Relaxed structures from a DFT study of these cases:
- MoO2Cl2 adsorbed on a full inhibitor layer of pinacolborane (bound by HBpin + H* → BC6H12O2* + H2; 1.7 per nm²) on amorphous Si3N4 with 4.3 NH2 and 4.3 NH per nm²
- the reaction N-H* + MoO2Cl2 → N-MoO2Cl* + HCl at a full inhibitor layer of pinacolborane (bound by HBpin + H* → BC6H12O2* + H2; 1.7 per nm²) on amorphous Si3N4 with 4.3 NH2 and 4.3 NH per nm²
- the reaction N-[C6H12BO2]* + MoO2Cl2 → N-MoOCl2(O[C6H12BO2])* at a full inhibitor layer of pinacolborane (bound by HBpin + H* → BC6H12O2* + H2; 1.7 per nm²) on amorphous Si3N4 with 4.3 NH2 and 4.3 NH per nm²
- MoO2Cl2 adsorbed on a full inhibitor layer of pinacolborane (bound by HBpin + H* → BC6H12O2* + H2; 1.7 per nm²), less one molecule per cell, on amorphous Si3N4 with 4.3 NH2 and 4.3 NH per nm²
- the reaction N-H* + MoO2Cl2 → N-MoO2Cl* + HCl at a full inhibitor layer of pinacolborane (bound by HBpin + H* → BC6H12O2* + H2; 1.7 per nm²), less one molecule per cell, on amorphous Si3N4 with 4.3 NH2 and 4.3 NH per nm²
- the reaction N-[C6H12BO2]* + MoO2Cl2 → N-MoOCl2(O[C6H12BO2])* at a full inhibitor layer of pinacolborane (bound by HBpin + H* → BC6H12O2* + H2; 1.7 per nm²), less one molecule per cell, on amorphous Si3N4 with 4.3 NH2 and 4.3 NH per nm²

They can include metastable forms and reference structures, such as a clean host or a free molecule. Learned potentials proposed many of the starting structures, and made any amorphous part.

A slab (B2C12Cl2H50MoN46O6Si31), relaxed in r2SCAN+rVV10 with the first 39 atoms held:
150
Lattice="10.7284 0 0 0.5929 10.8538 0 0 0 27.5" pbc="T T F"
H 2.188 4.547 6
H 5.754 2.33 6.18
H 10.494 4.261 6.169
H 3.997 7.335 6.398
H 6.981 8.052 6.417
H 3.483 2.948 6.589
H 6.258 10.457 6.727
H 5.228 4.859 6.786
Si 1.007 4.577 6.898
H 1.956 8.568 7.009
H 10.335 1.802 7.178
N 3.734 6.919 7.282
Si 5.192 1.868 7.478
N 3.711 2.662 7.536
N 8.811 6.255 7.483
H 2.967 10.382 7.474
N 5.474 0.144 7.553
H 8.732 0.884 7.605
H 11.187 8.916 7.608
N 0.959 6.191 7.706
Si 7.428 7.49 7.714
N 8.138 0.096 7.828
Si 4.791 5.75 7.882
Si 2.231 7.385 7.867
N 10.335 8.554 8.019
N 1.193 3.546 8.275
Si 10.277 6.88 8.401
N 3.258 10.443 8.433
Si 10.619 2.415 8.501
N 6.178 6.616 8.522
Si 6.697 0.455 8.707
N 6.376 2.136 8.839
Si 2.889 3.427 8.774
Si 9.291 9.658 8.783
Si 8.696 4.95 8.914
N 7.897 8.588 8.904
N 9.094 3.269 8.985
N 3.942 4.813 9.137
N 2.371 7.853 9.543
Si 2.276 0.798 9.619
N 0.555 1.154 9.567
Si 3.489 9.26 9.631
Si 7.486 3.038 9.841
N 9.78 5.977 9.793
N 7.273 4.747 9.893
N 3.09 2.273 10.007
N 4.98 8.612 9.995
Si 6.633 8.913 10.038
Si 6.419 6.204 10.221
N 7.099 10.532 10.326
N 9.65 10.551 10.287
Si 3.913 5.094 10.822
N 3.448 10.563 10.802
Si 10.529 0.274 10.886
Si 1.975 7.061 11.097
N 7.033 7.588 11.114
N 5.005 6.281 11.246
N 2.289 5.335 11.261
Si 10.03 5.76 11.448
N 7.75 2.511 11.493
Si 8.43 10.321 11.472
Si 3.628 2.452 11.645
Si 4.704 7.945 11.627
N 0.994 9.685 11.568
N 4.618 3.806 11.675
N 10.511 4.119 11.802
N 0.398 7.049 11.755
N 3.034 7.993 12.137
N 4.731 1.276 12.236
N 10.446 1.353 12.272
Si 9.423 2.77 12.264
N 9.003 8.875 12.288
Si 4.377 10.701 12.272
Si 1.439 4.266 12.4
Si 10.656 8.589 12.372
Si 6.446 1.717 12.536
N 2.193 2.696 12.592
H 4.836 4.152 12.603
N 8.726 6.048 12.556
Si 7.938 7.564 12.552
N 5.241 9.273 12.603
N 7.292 0.296 12.832
Si 2.152 9.37 12.834
Si 1.249 1.393 13.246
N 2.931 10.84 13.305
H 5.896 9.164 13.377
H 9.058 5.842 13.497
H 8.167 10.838 13.748
H 8.538 4.12 13.806
N 0.862 8.786 13.841
N 9.008 3.222 13.939
H 6.335 3.609 13.956
N 1.434 4.935 13.979
N 6.299 2.6 14.082
H 1.456 5.939 14.096
N 7.162 7.861 14.055
H 9.906 3.463 14.374
H 6.574 7.138 14.45
H 5.371 2.418 14.468
H 1.993 4.466 14.683
N 0.667 1.702 14.825
H 7.832 8.155 14.762
H 10.521 1.228 15.032
B 0.581 8.46 15.185
O 10.029 8.119 15.594
Cl 8.383 0.459 15.7
Cl 7.044 4.986 15.657
O 2.633 2.67 15.935
B 1.442 1.972 15.983
Mo 7.862 2.728 15.999
O 1.5 8.421 16.204
H 4.774 1.29 16.274
H 9.353 5.741 16.275
H 0.388 5.766 16.294
O 9.286 3.216 16.755
H 4.855 3.83 16.849
C 10.221 6.086 16.83
H 3.439 0.331 16.917
C 10.148 7.595 16.95
C 4.085 1.19 17.112
O 1.089 1.576 17.249
O 6.767 2.447 17.248
C 3.253 2.458 17.244
H 8.041 7.495 17.325
C 0.763 8.228 17.446
H 10.718 10.258 17.459
C 4.066 3.684 17.583
H 3.439 4.575 17.588
C 8.917 8.003 17.733
H 8.752 9.079 17.688
H 1.185 4.177 17.757
H 10.203 5.605 17.807
H 1.877 6.414 17.842
H 4.684 1 18.002
C 0.579 9.59 18.085
C 2.011 2.228 18.162
H 1.555 10.049 18.217
C 1.587 7.332 18.349
C 1.348 3.519 18.609
H 4.543 3.578 18.559
H 2.494 7.858 18.65
H 9.015 7.705 18.779
H 0.374 3.283 19.037
H 2.651 0.357 19.065
H 10.824 9.505 19.061
H 1.027 7.071 19.249
C 2.271 1.333 19.357
H 1.948 4.044 19.354
H 1.345 1.192 19.915
H 3.001 1.804 20.019

A slab (B2C12H50N46O4Si31), relaxed in r2SCAN+rVV10 with the first 39 atoms held:
145
Lattice="10.7284 0 0 0.5929 10.8538 0 0 0 27.5" pbc="T T F"
H 2.188 4.547 6
H 5.754 2.33 6.18
H 10.494 4.261 6.169
H 3.997 7.335 6.398
H 6.981 8.052 6.417
H 3.483 2.948 6.589
H 6.258 10.457 6.727
H 5.228 4.859 6.786
Si 1.007 4.577 6.898
H 1.956 8.568 7.009
H 10.335 1.802 7.178
N 3.734 6.919 7.282
Si 5.192 1.868 7.478
N 3.711 2.662 7.536
N 8.811 6.255 7.483
H 2.967 10.382 7.474
N 5.474 0.144 7.553
H 8.732 0.884 7.605
H 11.187 8.916 7.608
N 0.959 6.191 7.706
Si 7.428 7.49 7.714
N 8.138 0.096 7.828
Si 4.791 5.75 7.882
Si 2.231 7.385 7.867
N 10.335 8.554 8.019
N 1.193 3.546 8.275
Si 10.277 6.88 8.401
N 3.258 10.443 8.433
Si 10.619 2.415 8.501
N 6.178 6.616 8.522
Si 6.697 0.455 8.707
N 6.376 2.136 8.839
Si 2.889 3.427 8.774
Si 9.291 9.658 8.783
Si 8.696 4.95 8.914
N 7.897 8.588 8.904
N 9.094 3.269 8.985
N 3.942 4.813 9.137
N 2.371 7.853 9.543
Si 2.268 0.796 9.619
N 0.547 1.146 9.565
Si 3.487 9.26 9.629
Si 7.491 3.03 9.847
N 9.791 5.969 9.785
N 7.274 4.742 9.892
N 3.083 2.266 10
N 4.98 8.621 10.004
Si 6.639 8.914 10.041
Si 6.422 6.198 10.218
N 7.102 10.529 10.339
N 9.647 10.539 10.306
Si 3.925 5.089 10.825
N 3.429 10.556 10.808
Si 10.526 0.28 10.895
Si 1.975 7.057 11.093
N 7.041 7.583 11.101
N 5.011 6.282 11.249
N 2.299 5.336 11.263
Si 10.043 5.742 11.436
N 7.765 2.474 11.48
Si 8.426 10.342 11.496
Si 3.652 2.447 11.628
N 4.639 3.793 11.628
Si 4.698 7.941 11.623
N 0.978 9.686 11.585
N 0.392 7.05 11.742
N 10.532 4.113 11.806
N 3.029 7.988 12.143
N 4.737 1.26 12.218
N 10.468 1.361 12.28
Si 9.418 2.777 12.29
N 8.974 8.871 12.329
Si 4.375 10.701 12.267
Si 1.452 4.257 12.391
Si 10.636 8.58 12.363
H 5.065 4.055 12.511
N 8.718 6.019 12.503
Si 7.933 7.525 12.537
Si 6.443 1.744 12.573
N 2.219 2.696 12.585
N 5.249 9.269 12.601
Si 2.144 9.365 12.833
N 7.369 0.354 12.887
Si 1.263 1.399 13.229
N 2.93 10.829 13.316
H 8.922 5.615 13.409
H 5.819 9.134 13.431
N 0.852 8.755 13.843
H 7.977 10.693 13.753
N 8.962 3.124 13.935
N 6.136 2.729 13.96
H 8.23 3.824 13.953
N 1.456 4.938 13.984
H 1.484 5.95 14.04
N 7.123 7.715 14.056
H 5.223 2.574 14.369
H 6.512 6.969 14.364
H 9.755 3.487 14.459
H 2.154 4.537 14.599
H 6.862 2.742 14.661
N 0.752 1.744 14.84
H 7.792 7.933 14.789
H 10.525 1.504 15.065
B 0.502 8.444 15.16
O 9.92 8.102 15.517
O 2.93 2.416 15.781
B 1.623 1.968 15.926
H 4.889 0.774 16.182
H 9.263 5.689 16.252
H 11.02 5.806 16.274
O 1.35 8.428 16.251
H 5.462 3.119 16.599
C 10.113 6.095 16.806
H 3.438 0.048 16.876
C 9.969 7.61 16.879
C 4.198 0.818 17.026
C 3.569 2.206 17.068
H 4.223 4.27 17.114
H 10.383 10.297 17.147
O 1.273 1.776 17.249
H 7.844 7.424 17.161
C 4.626 3.272 17.283
C 0.515 8.327 17.431
H 1.908 4.338 17.494
H 8.466 9.048 17.488
C 8.68 7.985 17.586
H 10.121 5.641 17.799
H 4.753 0.6 17.94
C 10.955 9.747 17.898
H 1.168 10.277 18.038
C 2.357 2.299 18.05
H 1.621 6.598 18.107
H 5.015 3.219 18.303
C 1.996 3.737 18.4
C 1.27 7.553 18.492
H 8.74 7.736 18.648
H 2.136 8.132 18.817
H 10.399 9.758 18.838
H 1.028 3.742 18.904
H 2.631 0.406 19.064
H 2.734 4.197 19.058
C 2.493 1.459 19.304
H 0.636 7.369 19.363
H 1.59 1.557 19.91
H 3.343 1.796 19.901

A slab (B2C12H50N46O4Si31), relaxed in r2SCAN+rVV10 with the first 39 atoms held:
145
Lattice="10.7284 0 0 0.5929 10.8538 0 0 0 27.5" pbc="T T F"
H 2.188 4.547 6
H 5.754 2.33 6.18
H 10.494 4.261 6.169
H 3.997 7.335 6.398
H 6.981 8.052 6.417
H 3.483 2.948 6.589
H 6.258 10.457 6.727
H 5.228 4.859 6.786
Si 1.007 4.577 6.898
H 1.956 8.568 7.009
H 10.335 1.802 7.178
N 3.734 6.919 7.282
Si 5.192 1.868 7.478
N 3.711 2.662 7.536
N 8.811 6.255 7.483
H 2.967 10.382 7.474
N 5.474 0.144 7.553
H 8.732 0.884 7.605
H 11.187 8.916 7.608
N 0.959 6.191 7.706
Si 7.428 7.49 7.714
N 8.138 0.096 7.828
Si 4.791 5.75 7.882
Si 2.231 7.385 7.867
N 10.335 8.554 8.019
N 1.193 3.546 8.275
Si 10.277 6.88 8.401
N 3.258 10.443 8.433
Si 10.619 2.415 8.501
N 6.178 6.616 8.522
Si 6.697 0.455 8.707
N 6.376 2.136 8.839
Si 2.889 3.427 8.774
Si 9.291 9.658 8.783
Si 8.696 4.95 8.914
N 7.897 8.588 8.904
N 9.094 3.269 8.985
N 3.942 4.813 9.137
N 2.371 7.853 9.543
Si 2.266 0.796 9.618
N 0.544 1.143 9.565
Si 3.485 9.261 9.63
Si 7.498 3.028 9.842
N 9.797 5.964 9.784
N 7.273 4.739 9.892
N 3.079 2.263 10.001
N 4.977 8.624 10.001
Si 6.636 8.916 10.039
Si 6.422 6.198 10.218
N 7.1 10.531 10.341
N 9.647 10.536 10.311
Si 3.918 5.091 10.823
N 3.431 10.559 10.808
Si 10.532 0.27 10.897
Si 1.967 7.058 11.094
N 7.026 7.591 11.103
N 5.008 6.28 11.248
N 2.291 5.335 11.263
Si 10.029 5.741 11.443
N 7.791 2.455 11.466
Si 8.424 10.35 11.501
Si 3.654 2.447 11.628
N 4.635 3.789 11.601
Si 4.702 7.94 11.618
N 0.975 9.672 11.583
N 11.111 7.049 11.744
N 10.519 4.111 11.811
N 3.029 7.984 12.145
N 4.738 1.264 12.246
N 10.487 1.347 12.286
Si 9.437 2.772 12.287
N 8.96 8.868 12.335
Si 4.377 10.7 12.268
Si 1.443 4.257 12.391
Si 10.626 8.575 12.368
H 5.099 4.016 12.475
N 8.713 6.022 12.499
Si 7.92 7.517 12.542
Si 6.449 1.769 12.551
N 2.221 2.702 12.588
N 5.255 9.27 12.596
Si 2.141 9.358 12.832
N 7.388 0.385 12.903
Si 1.282 1.399 13.237
H 8.618 5.359 13.259
N 2.932 10.818 13.313
H 5.792 9.121 13.445
H 7.842 10.649 13.712
N 6.186 2.855 13.842
N 0.844 8.759 13.848
N 9.044 3.226 13.922
N 1.405 4.925 13.983
H 1.332 5.933 14.05
N 7.093 7.7 14.055
H 6.925 3.425 14.224
H 6.46 6.961 14.335
H 5.368 2.746 14.423
H 9.876 3.596 14.378
H 8.683 2.473 14.495
H 2.14 4.582 14.589
H 7.774 7.857 14.793
N 0.841 1.74 14.876
H 10.734 1.267 15.193
B 11.189 8.507 15.169
O 9.873 8.163 15.504
O 2.965 2.69 15.753
B 1.711 2.117 15.924
H 9.279 5.762 16.303
O 1.272 8.567 16.287
H 3.441 5.175 16.41
H 11.027 5.95 16.387
H 5.394 3.725 16.523
H 5.239 1.995 16.862
C 10.09 6.219 16.875
C 9.894 7.729 16.886
H 10.207 10.425 17.023
C 3.404 3.129 17.068
H 7.773 7.47 17.13
H 3.514 0.381 17.228
C 4.909 2.987 17.166
C 3.001 4.589 17.22
H 1.917 4.698 17.171
O 1.382 1.964 17.26
C 11.129 8.508 17.441
H 8.319 9.134 17.382
C 8.574 8.087 17.541
C 10.784 9.945 17.817
H 10.078 5.804 17.886
H 0.975 10.514 17.945
C 2.597 2.185 18.015
C 3.269 0.827 18.194
H 5.242 3.17 18.19
H 3.354 5.003 18.166
H 1.509 6.844 18.266
C 1.133 7.818 18.573
H 8.619 7.897 18.616
H 2.58 0.158 18.71
H 10.206 9.993 18.741
H 4.18 0.906 18.79
H 1.983 8.43 18.882
H 1.624 3.68 19.244
C 2.236 2.787 19.358
H 0.475 7.688 19.435
H 1.671 2.059 19.943
H 3.138 3.044 19.919

A slab (B2C12ClH49MoN46O6Si31), relaxed in r2SCAN+rVV10 with the first 39 atoms held:
148
Lattice="10.7284 0 0 0.5929 10.8538 0 0 0 27.5" pbc="T T F"
H 2.188 4.547 6
H 5.754 2.33 6.18
H 10.494 4.261 6.169
H 3.997 7.335 6.398
H 6.981 8.052 6.417
H 3.483 2.948 6.589
H 6.258 10.457 6.727
H 5.228 4.859 6.786
Si 1.007 4.577 6.898
H 1.956 8.568 7.009
H 10.335 1.802 7.178
N 3.734 6.919 7.282
Si 5.192 1.868 7.478
N 3.711 2.662 7.536
N 8.811 6.255 7.483
H 2.967 10.382 7.474
N 5.474 0.144 7.553
H 8.732 0.884 7.605
H 11.187 8.916 7.608
N 0.959 6.191 7.706
Si 7.428 7.49 7.714
N 8.138 0.096 7.828
Si 4.791 5.75 7.882
Si 2.231 7.385 7.867
N 10.335 8.554 8.019
N 1.193 3.546 8.275
Si 10.277 6.88 8.401
N 3.258 10.443 8.433
Si 10.619 2.415 8.501
N 6.178 6.616 8.522
Si 6.697 0.455 8.707
N 6.376 2.136 8.839
Si 2.889 3.427 8.774
Si 9.291 9.658 8.783
Si 8.696 4.95 8.914
N 7.897 8.588 8.904
N 9.094 3.269 8.985
N 3.942 4.813 9.137
N 2.371 7.853 9.543
Si 2.262 0.802 9.614
N 0.544 1.142 9.577
Si 3.464 9.27 9.639
Si 7.494 3.029 9.844
N 9.788 5.973 9.786
N 7.274 4.744 9.893
N 3.082 2.265 9.998
N 4.977 8.66 10.029
Si 6.641 8.924 10.033
Si 6.415 6.195 10.217
N 7.113 10.532 10.344
N 9.681 10.511 10.316
Si 3.899 5.082 10.82
N 3.42 10.563 10.798
Si 10.561 0.249 10.939
Si 1.948 7.08 11.099
N 6.984 7.614 11.129
N 2.276 5.352 11.25
N 4.994 6.271 11.217
Si 10.021 5.758 11.446
N 7.772 2.46 11.466
Si 8.444 10.359 11.497
Si 3.641 2.443 11.631
N 4.627 3.787 11.61
Si 4.673 7.913 11.588
N 11.094 7.069 11.744
N 1.006 9.693 11.721
N 10.507 4.134 11.823
N 3.014 7.984 12.141
N 4.724 1.231 12.227
N 10.467 1.378 12.284
Si 9.419 2.791 12.286
N 8.956 8.879 12.325
Si 4.308 10.704 12.275
Si 1.437 4.282 12.392
Si 10.629 8.591 12.407
H 5.045 4.044 12.498
N 8.691 6.034 12.497
Si 7.933 7.539 12.53
Si 6.43 1.763 12.552
N 2.212 2.731 12.58
N 5.161 9.192 12.77
N 7.378 0.383 12.892
Si 2.156 9.304 13.092
Si 1.257 1.439 13.235
H 8.6 5.348 13.24
N 2.305 0.036 13.289
H 7.855 10.674 13.723
N 6.152 2.804 13.871
N 9.002 3.278 13.905
N 0.738 8.707 13.937
N 1.42 4.963 13.978
H 1.314 5.971 14.029
N 7.207 7.707 14.139
H 6.812 3.491 14.197
H 5.286 2.749 14.386
H 9.832 3.621 14.385
H 8.564 2.572 14.485
H 2.216 4.687 14.54
O 4.854 6.707 14.544
Mo 4.944 8.403 14.521
H 7.108 6.786 14.559
H 7.928 8.169 14.7
O 3.264 8.83 14.67
N 0.8 1.793 14.86
H 10.618 1.469 15.15
B 11.103 8.372 15.253
O 9.805 7.956 15.58
O 2.988 2.522 15.77
B 1.655 2.175 15.92
H 3.915 4.925 16.164
H 9.356 5.479 16.26
H 0.362 5.754 16.336
Cl 5.826 9.53 16.317
O 1.184 8.418 16.369
H 5.537 3.162 16.606
C 10.147 5.951 16.847
H 2.294 4.86 16.872
C 9.865 7.444 16.943
C 3.331 4.547 17.006
H 5.016 1.547 17.099
C 3.438 3.03 17.057
O 1.228 2.249 17.233
H 7.756 7.088 17.173
H 10.033 10.146 17.199
C 4.879 2.612 17.28
C 11.058 8.263 17.524
H 3.028 0.343 17.591
C 8.543 7.686 17.638
H 8.245 8.73 17.591
H 10.17 5.48 17.831
H 3.717 5.007 17.918
C 2.418 2.376 18.048
C 10.645 9.663 17.963
H 0.814 10.266 18.101
H 5.186 2.841 18.303
H 1.55 6.636 18.25
C 2.827 0.967 18.464
C 1.113 7.564 18.615
H 8.611 7.387 18.686
H 10.084 9.645 18.899
H 2.008 0.517 19.026
H 1.657 4.177 18.977
H 1.924 8.212 18.953
H 3.714 0.976 19.1
C 2.088 3.218 19.264
H 0.472 7.342 19.471
H 1.364 2.69 19.886
H 2.983 3.4 19.862

A slab (B2C12H50N46O4Si31), relaxed in r2SCAN+rVV10 with the first 39 atoms held:
145
Lattice="10.7284 0 0 0.5929 10.8538 0 0 0 27.5" pbc="T T F"
H 2.188 4.547 6
H 5.754 2.33 6.18
H 10.494 4.261 6.169
H 3.997 7.335 6.398
H 6.981 8.052 6.417
H 3.483 2.948 6.589
H 6.258 10.457 6.727
H 5.228 4.859 6.786
Si 1.007 4.577 6.898
H 1.956 8.568 7.009
H 10.335 1.802 7.178
N 3.734 6.919 7.282
Si 5.192 1.868 7.478
N 3.711 2.662 7.536
N 8.811 6.255 7.483
H 2.967 10.382 7.474
N 5.474 0.144 7.553
H 8.732 0.884 7.605
H 11.187 8.916 7.608
N 0.959 6.191 7.706
Si 7.428 7.49 7.714
N 8.138 0.096 7.828
Si 4.791 5.75 7.882
Si 2.231 7.385 7.867
N 10.335 8.554 8.019
N 1.193 3.546 8.275
Si 10.277 6.88 8.401
N 3.258 10.443 8.433
Si 10.619 2.415 8.501
N 6.178 6.616 8.522
Si 6.697 0.455 8.707
N 6.376 2.136 8.839
Si 2.889 3.427 8.774
Si 9.291 9.658 8.783
Si 8.696 4.95 8.914
N 7.897 8.588 8.904
N 9.094 3.269 8.985
N 3.942 4.813 9.137
N 2.371 7.853 9.543
Si 2.267 0.795 9.616
N 0.545 1.141 9.56
Si 3.484 9.261 9.63
Si 7.498 3.029 9.839
N 9.799 5.962 9.787
N 7.273 4.74 9.892
N 3.077 2.263 10
N 4.977 8.624 9.999
Si 6.636 8.918 10.038
Si 6.421 6.198 10.218
N 7.099 10.532 10.341
N 9.647 10.533 10.309
Si 3.913 5.093 10.822
N 3.43 10.559 10.808
Si 10.531 0.269 10.89
Si 1.963 7.063 11.095
N 7.021 7.594 11.106
N 5.008 6.277 11.248
N 2.286 5.34 11.262
Si 10.032 5.747 11.45
N 7.791 2.458 11.46
Si 8.423 10.354 11.5
Si 3.649 2.444 11.628
N 4.623 3.791 11.603
Si 4.706 7.938 11.617
N 0.977 9.677 11.59
N 10.527 4.121 11.838
N 11.109 7.058 11.752
N 3.032 7.983 12.143
N 4.737 1.264 12.246
N 10.48 1.35 12.27
Si 9.436 2.775 12.283
N 8.958 8.873 12.337
Si 4.378 10.698 12.267
Si 1.458 4.261 12.402
Si 10.625 8.588 12.378
Si 6.447 1.776 12.546
H 5.094 4.02 12.472
N 8.709 6.025 12.501
Si 7.92 7.52 12.543
N 2.215 2.692 12.586
N 5.252 9.269 12.599
Si 2.144 9.351 12.837
N 7.386 0.391 12.901
Si 1.268 1.39 13.222
H 8.626 5.365 13.266
N 2.935 10.815 13.315
H 5.818 9.126 13.431
H 7.846 10.658 13.713
N 6.185 2.87 13.83
N 9.031 3.202 13.92
N 0.844 8.767 13.858
N 1.505 4.923 13.998
H 1.605 5.925 14.098
N 7.096 7.718 14.057
H 6.914 3.459 14.2
H 5.354 2.786 14.395
H 9.864 3.528 14.404
H 6.459 6.988 14.353
H 8.634 2.447 14.467
H 2.136 4.446 14.63
H 7.773 7.896 14.794
N 0.803 1.684 14.868
H 10.684 1.182 15.11
B 0.517 8.255 15.124
O 9.917 8.081 15.518
H 10.415 5.474 15.6
O 3.024 2.226 15.825
H 8.686 5.791 15.768
B 1.78 1.615 15.896
H 4.248 10.445 16.024
O 1.4 7.83 16.097
H 5.397 1.165 16.268
C 9.646 5.832 16.288
H 5.571 2.875 16.686
C 9.914 7.269 16.716
C 5.131 1.927 16.999
O 1.591 0.93 17.082
C 3.629 2.067 17.14
H 9.597 5.159 17.147
C 4.117 10.368 17.106
H 1.312 5.446 17.171
H 7.834 7.575 17.159
C 0.636 7.491 17.28
H 3.442 9.532 17.291
H 3.621 4.192 17.391
C 8.803 7.761 17.627
H 5.082 10.151 17.568
C 2.91 0.791 17.67
H 8.892 8.829 17.82
H 11.1 9.592 17.774
C 3.286 3.313 17.944
C 1.257 6.254 17.897
H 5.572 1.659 17.963
H 2.208 3.393 18.096
H 2.271 6.484 18.23
C 0.732 8.672 18.236
H 1.779 8.822 18.499
H 8.82 7.228 18.58
H 0.682 5.914 18.762
H 3.778 3.309 18.918
C 2.776 0.718 19.176
H 10.901 8.489 19.156
H 2.866 10.644 19.455
H 3.761 0.725 19.65
H 2.192 1.552 19.564

A slab (B2C12Cl2H50MoN46O6Si31), relaxed in r2SCAN+rVV10 with the first 39 atoms held:
150
Lattice="10.7284 0 0 0.5929 10.8538 0 0 0 27.5" pbc="T T F"
H 2.188 4.547 6
H 5.754 2.33 6.18
H 10.494 4.261 6.169
H 3.997 7.335 6.398
H 6.981 8.052 6.417
H 3.483 2.948 6.589
H 6.258 10.457 6.727
H 5.228 4.859 6.786
Si 1.007 4.577 6.898
H 1.956 8.568 7.009
H 10.335 1.802 7.178
N 3.734 6.919 7.282
Si 5.192 1.868 7.478
N 3.711 2.662 7.536
N 8.811 6.255 7.483
H 2.967 10.382 7.474
N 5.474 0.144 7.553
H 8.732 0.884 7.605
H 11.187 8.916 7.608
N 0.959 6.191 7.706
Si 7.428 7.49 7.714
N 8.138 0.096 7.828
Si 4.791 5.75 7.882
Si 2.231 7.385 7.867
N 10.335 8.554 8.019
N 1.193 3.546 8.275
Si 10.277 6.88 8.401
N 3.258 10.443 8.433
Si 10.619 2.415 8.501
N 6.178 6.616 8.522
Si 6.697 0.455 8.707
N 6.376 2.136 8.839
Si 2.889 3.427 8.774
Si 9.291 9.658 8.783
Si 8.696 4.95 8.914
N 7.897 8.588 8.904
N 9.094 3.269 8.985
N 3.942 4.813 9.137
N 2.371 7.853 9.543
Si 2.264 0.796 9.618
N 0.54 1.131 9.556
Si 3.485 9.258 9.629
Si 7.498 3.03 9.842
N 9.795 5.969 9.782
N 7.273 4.74 9.89
N 3.063 2.27 10.015
N 4.979 8.625 10.003
Si 6.638 8.916 10.038
Si 6.422 6.198 10.217
N 7.096 10.531 10.341
N 9.64 10.523 10.315
Si 3.917 5.093 10.824
N 3.435 10.559 10.809
Si 10.525 0.258 10.887
Si 1.962 7.062 11.095
N 7.03 7.591 11.101
N 5.01 6.282 11.245
N 2.288 5.338 11.252
Si 10.031 5.747 11.436
N 7.794 2.47 11.467
Si 8.416 10.344 11.508
Si 3.65 2.454 11.644
N 4.624 3.798 11.619
Si 4.704 7.94 11.619
N 0.964 9.67 11.598
N 11.106 7.057 11.75
N 10.521 4.111 11.778
N 3.033 7.985 12.137
N 4.74 1.273 12.252
N 10.486 1.353 12.258
Si 9.442 2.781 12.276
Si 4.392 10.705 12.266
Si 1.431 4.268 12.378
Si 10.621 8.577 12.41
N 8.951 8.867 12.365
H 5.073 4.012 12.508
N 8.723 6.021 12.499
Si 7.917 7.506 12.544
Si 6.457 1.789 12.558
N 2.216 2.715 12.625
N 5.259 9.271 12.6
Si 2.141 9.347 12.83
N 7.382 0.393 12.895
Si 1.274 1.384 13.199
H 8.605 5.344 13.244
N 2.924 10.826 13.29
H 5.771 9.127 13.465
H 7.822 10.674 13.712
N 6.216 2.911 13.828
N 9.111 3.248 13.914
N 1.333 4.969 13.944
N 0.856 8.76 13.869
H 1.125 5.96 13.96
N 7.061 7.631 14.045
H 7.017 3.442 14.144
H 9.905 3.723 14.34
H 6.39 6.9 14.256
H 5.635 2.591 14.593
H 8.763 2.557 14.568
H 2.108 4.783 14.567
H 7.699 7.706 14.831
N 0.745 1.557 14.873
H 10.586 1.071 14.995
B 0.829 8.297 15.205
H 8.036 9.863 15.59
H 8.036 0.681 15.655
O 10.398 8.041 15.925
O 1.974 8.062 15.936
O 5.367 0.644 16.032
O 2.982 0.776 16.206
O 2.434 3.489 16.171
H 0.573 5.52 16.197
H 5.962 8.727 16.165
C 8.242 10.705 16.25
Mo 1.647 2.055 16.497
B 4.186 0.349 16.67
H 9.625 5.681 16.716
H 9.026 10.4 16.944
C 6.417 0.3 16.999
C 10.66 5.903 16.989
H 6.991 2.36 17.113
H 7.372 8.284 17.144
Cl 10.161 2.495 17.238
C 10.81 7.402 17.174
C 6.355 8.675 17.181
C 1.566 7.877 17.317
H 2.535 5.941 17.396
H 1.02 9.963 17.524
C 6.697 1.563 17.8
H 5.737 7.983 17.754
C 6.312 10.041 17.847
O 4.917 10.462 17.808
H 10.885 5.363 17.91
H 2.71 9.588 17.907
C 2.487 6.867 17.968
H 3.491 7.29 18.034
C 1.685 9.233 17.996
H 8.916 7.456 18.189
H 5.809 1.885 18.348
C 9.921 7.861 18.311
H 9.862 8.946 18.372
H 7.514 1.413 18.505
Cl 2.017 1.783 18.787
H 2.15 6.635 18.98
H 1.434 9.184 19.056
H 10.311 7.485 19.259
C 6.757 9.968 19.291
H 7.822 9.733 19.35
H 5.98 0.051 19.813
H 6.206 9.177 19.801
